Relaxed structures from a DFT study of these cases:
- solid Ru(C16H36Si4)(CO)3 (C16H36Si4 has SMILES C[Si](C)(C)C1=C([Si](C)(C)C)C([Si](C)(C)C)=C1[Si](C)(C)C); molecular crystal, 4 formula units per primitive cell
- gaseous Ru(C16H36Si4)(CO)3 (C16H36Si4 has SMILES C[Si](C)(C)C1=C([Si](C)(C)C)C([Si](C)(C)C)=C1[Si](C)(C)C); 4 formula units per primitive cell

They can include metastable forms, forms that only their symmetry keeps from distorting, and reference structures, such as a clean host or a free molecule. Many lattices were held, and may come from another functional.

The crystal (Ru(C16H36Si4)(CO)3), relaxed in rev-vdW-DF2 with the lattice free:
{"group": "P2_1/c", "cell": {"a": 9.462, "b": 16.027, "c": 18.982, "beta": 116.39}, "sites": [["C", "4e", 0.0037, 0.1748, 0.8871], ["C", "4e", 0.0715, 0.6252, 0.9921], ["C", "4e", 0.0863, 0.1148, 0.6914], ["C", "4e", 0.1267, 0.1046, 0.7766], ["C", "4e", 0.1289, 0.508, 0.4115], ["C", "4e", 0.1613, 0.5752, 0.2357], ["C", "4e", 0.1682, 0.1834, 0.1206], ["C", "4e", 0.1838, 0.5353, 0.7241], ["C", "4e", 0.2126, 0.5092, 0.9165], ["C", "4e", 0.2281, 0.6995, 0.895], ["C", "4e", 0.2394, 0.1584, 0.7142], ["C", "4e", 0.2781, 0.148, 0.7978], ["C", "4e", 0.3314, 0.1712, 0.5747], ["C", "4e", 0.3611, 0.5062, 0.1739], ["C", "4e", 0.3622, 0.6873, 0.6021], ["C", "4e", 0.3688, 0.1921, 0.386], ["C", "4e", 0.443, 0.1411, 0.9808], ["C", "4e", 0.4672, 0.5077, 0.3345], ["C", "4e", 0.4857, 0.727, 0.2802], ["H", "4e", 0.0036, 0.5731, 0.9998], ["H", "4e", 0.0132, 0.6839, 0.9938], ["H", "4e", 0.0453, 0.6611, 0.5712], ["H", "4e", 0.0482, 0.2042, 0.0806], ["H", "4e", 0.0759, 0.7195, 0.6567], ["H", "4e", 0.0768, 0.5151, 0.453], ["H", "4e", 0.1162, 0.5683, 0.3812], ["H", "4e", 0.1177, 0.2065, 0.9198], ["H", "4e", 0.1372, 0.0441, 0.4147], ["H", "4e", 0.1618, 0.1518, 0.1708], ["H", "4e", 0.1747, 0.7396, 0.3959], ["H", "4e", 0.1826, 0.0243, 0.2527], ["H", "4e", 0.1887, 0.6246, 0.0434], ["H", "4e", 0.205, 0.1367, 0.0894], ["H", "4e", 0.2351, 0.1272, 0.5429], ["H", "4e", 0.2385, 0.5233, 0.6845], ["H", "4e", 0.241, 0.6966, 0.8401], ["H", "4e", 0.249, 0.1878, 0.3817], ["H", "4e", 0.2553, 0.0045, 0.9461], ["H", "4e", 0.2581, 0.0025, 0.3733], ["H", "4e", 0.26, 0.5793, 0.7697], ["H", "4e", 0.2833, 0.6581, 0.5455], ["H", "4e", 0.3122, 0.7485, 0.6049], ["H", "4e", 0.3145, 0.5098, 0.9753], ["H", "4e", 0.3327, 0.1401, 0.9867], ["H", "4e", 0.3338, 0.217, 0.532], ["H", "4e", 0.3471, 0.6976, 0.9446], ["H", "4e", 0.3594, 0.6482, 0.6491], ["H", "4e", 0.3663, 0.1614, 0.3335], ["H", "4e", 0.3943, 0.7246, 0.7548], ["H", "4e", 0.4431, 0.1361, 0.5976], ["H", "4e", 0.4483, 0.1553, 0.4375], ["H", "4e", 0.4541, 0.6882, 0.3191], ["H", "4e", 0.4664, 0.6721, 0.4665], ["H", "4e", 0.4812, 0.6869, 0.2321], ["H", "4e", 0.4822, 0.0762, 0.982], ["O", "4e", 0.0852, 0.6342, 0.2305], ["O", "4e", 0.4151, 0.0244, 0.111], ["O", "4e", 0.4152, 0.5266, 0.1321], ["Ru", "4e", 0.2788, 0.0246, 0.7455], ["Si", "4e", 0.0212, 0.0761, 0.8375], ["Si", "4e", 0.1037, 0.6107, 0.9018], ["Si", "4e", 0.3136, 0.2277, 0.6572], ["Si", "4e", 0.4332, 0.1959, 0.8911]]}

A free molecule (19 C, 36 H, 3 O, 1 Ru and 4 Si atoms), relaxed in rev-vdW-DF2:
63
pbc="F F F"
H 2.22 4.36 1.386
H 1.06 4.062 0.075
H 2.711 3.415 -0.04
H 2.89 0.524 2.964
H 3.369 2.232 3.014
H 3.783 1.247 1.598
H -0.052 1.466 3.505
H -0.808 2.739 2.527
H 0.533 3.143 3.625
H 1.325 -2.526 3.784
H -0.198 -1.904 3.101
H 1.126 -0.783 3.48
H 1.617 -4.102 -0.108
H 0.075 -4.033 0.782
H 1.573 -4.477 1.624
H 3.845 -0.939 1.423
H 3.819 -2.349 0.344
H 3.851 -2.579 2.107
H -3.792 0.416 -0.118
H -4.318 2.115 -0.07
H -3.242 1.475 1.198
H -1.272 3.877 0.642
H -2.456 4.35 -0.593
H -0.751 4.16 -1.043
H -1.51 2.522 -3.257
H -3.258 2.528 -2.921
H -2.403 0.989 -3.17
H 0.441 -3.392 -1.811
H -0.78 -3.428 -3.094
H -0.965 -4.471 -1.663
H -3.175 -1.898 0.771
H -1.88 -3.052 1.146
H -3.228 -3.544 0.092
H -3.571 -0.732 -2.07
H -2.433 -1.192 -3.369
H -3.536 -2.398 -2.681
O 0.575 -1.16 -4.299
O 4.208 -0.349 -1.616
O 1.433 3.031 -2.884
C 0.829 -0.642 -3.289
C 3.063 -0.144 -1.627
C 1.362 1.964 -2.428
C 1.876 3.612 0.652
C 3.002 1.43 2.352
C 0.154 2.38 2.926
C 0.898 -1.786 3.088
C 1.151 -3.818 0.846
C 3.44 -1.95 1.298
C -3.467 1.44 0.119
C -1.551 3.744 -0.413
C -2.315 1.989 -2.727
C -0.637 -3.476 -2.003
C -2.557 -2.708 0.35
C -2.905 -1.527 -2.433
C 0.638 0.751 0.417
C 0.702 -0.736 0.292
C -0.582 0.753 -0.447
C -0.498 -0.717 -0.564
Si 1.406 2.033 1.558
Si 1.564 -2.05 1.342
Si -1.957 1.969 -0.881
Si -1.629 -2.101 -1.176
Ru 1.191 0.242 -1.633

A free molecule (19 C, 36 H, 3 O, 1 Ru and 4 Si atoms), relaxed in rev-vdW-DF2:
63
pbc="F F F"
H 2.848 -2.021 -3.66
H 1.409 -0.979 -3.726
H 1.246 -2.689 -3.273
H 2.791 -2.973 0.546
H 3.618 -3.351 -0.979
H 1.927 -3.836 -0.758
H 3.402 0.768 -1.606
H 4.524 -0.61 -1.524
H 3.748 0.001 -0.042
H 1.795 -2.246 3.916
H 1.671 -0.541 3.42
H 2.512 -1.707 2.379
H -1.429 -0.694 3.855
H -1.243 -2.417 4.237
H -2.366 -1.92 2.957
H 0.632 -4.046 0.901
H -1.099 -3.982 1.3
H 0.092 -4.387 2.558
H 0.966 3.65 -0.061
H 1.552 4.254 -1.63
H 2.361 2.879 -0.841
H 2.095 1.223 -3.431
H 1.23 2.595 -4.153
H 0.482 0.987 -4.163
H -2.236 2.546 -1.838
H -1.612 2.744 -3.483
H -1.372 4.035 -2.281
H -3.27 0.102 2.698
H -4.058 1.115 1.47
H -3.662 1.796 3.064
H -0.854 2.781 3.75
H 0.499 2.486 2.63
H -0.176 1.144 3.577
H -1.183 3.898 0.362
H -2.86 3.355 0.108
H -2.384 4.078 1.656
O -0.992 -3.874 -1.859
O -2.513 -0.044 -3.729
O -4.207 -1.526 0.298
C -1.199 -2.773 -1.546
C -2.137 -0.392 -2.685
C -3.184 -1.296 -0.203
C 1.884 -1.798 -3.172
C 2.653 -3.038 -0.543
C 3.587 -0.198 -1.114
C 1.649 -1.579 3.051
C -1.388 -1.699 3.412
C -0.089 -3.752 1.674
C 1.381 3.343 -1.033
C 1.1 1.671 -3.563
C -1.395 2.943 -2.422
C -3.306 1.113 2.275
C -0.437 2.06 3.027
C -2.044 3.414 0.842
C 0.653 -0.615 -0.552
C -0.122 -0.78 0.714
C -0.009 0.683 -0.787
C -0.777 0.542 0.465
Si 2.164 -1.413 -1.352
Si 0.015 -1.945 2.183
Si 0.25 2.146 -1.954
Si -1.66 1.745 1.624
Ru -1.472 -0.973 -0.987

A free molecule (19 C, 36 H, 3 O, 1 Ru and 4 Si atoms), relaxed in rev-vdW-DF2:
63
pbc="F F F"
H 4.061 -3.06 -0.349
H 3.594 -1.719 -1.417
H 2.66 -3.23 -1.431
H 0.792 -3.366 2.28
H 2.393 -4.012 1.872
H 1.047 -4.224 0.739
H 3.422 0.013 1.47
H 3.895 -1.501 2.277
H 2.387 -0.673 2.739
H -1.669 -1.765 4.084
H -1.092 -0.177 3.52
H -0.051 -1.606 3.36
H -3.738 0.114 1.868
H -4.145 -1.512 2.454
H -4.169 -1.177 0.714
H -1.062 -3.811 0.723
H -2.811 -3.601 0.533
H -2.132 -3.988 2.131
H 1.288 3.55 0.46
H 2.959 3.809 -0.096
H 2.602 2.549 1.11
H 4.086 0.441 -0.65
H 4.356 1.753 -1.814
H 3.595 0.246 -2.356
H 0.477 3.014 -2.784
H 1.522 1.839 -3.611
H 2.194 3.388 -3.046
H -3.905 0.563 -0.534
H -3.738 1.797 -1.797
H -4.464 2.224 -0.23
H -2.702 3.463 1.901
H -1.006 2.943 2.063
H -2.321 1.795 2.392
H -0.485 4.042 -0.831
H -1.525 3.458 -2.161
H -2.214 4.44 -0.857
O -2.365 -3.219 -2.192
O 1.66 -1.675 -3.784
O -1.964 0.988 -3.863
C -1.666 -2.301 -2.043
C 0.82 -1.366 -3.043
C -1.436 0.292 -3.094
C 3.2 -2.522 -0.783
C 1.498 -3.519 1.454
C 3.037 -0.93 1.886
C -1.092 -1.257 3.294
C -3.632 -0.957 1.649
C -1.961 -3.412 1.206
C 2.227 3.039 0.197
C 3.652 0.957 -1.518
C 1.484 2.581 -2.797
C -3.677 1.621 -0.712
C -2.009 2.622 1.736
C -1.48 3.647 -1.078
C 0.681 -0.823 0.024
C -0.745 -0.64 0.389
C 0.688 0.547 -0.583
C -0.739 0.708 -0.204
Si 2.081 -1.94 0.611
Si -1.856 -1.574 1.598
Si 1.99 1.768 -1.178
Si -1.976 2.13 -0.084
Ru -0.519 -0.785 -1.816
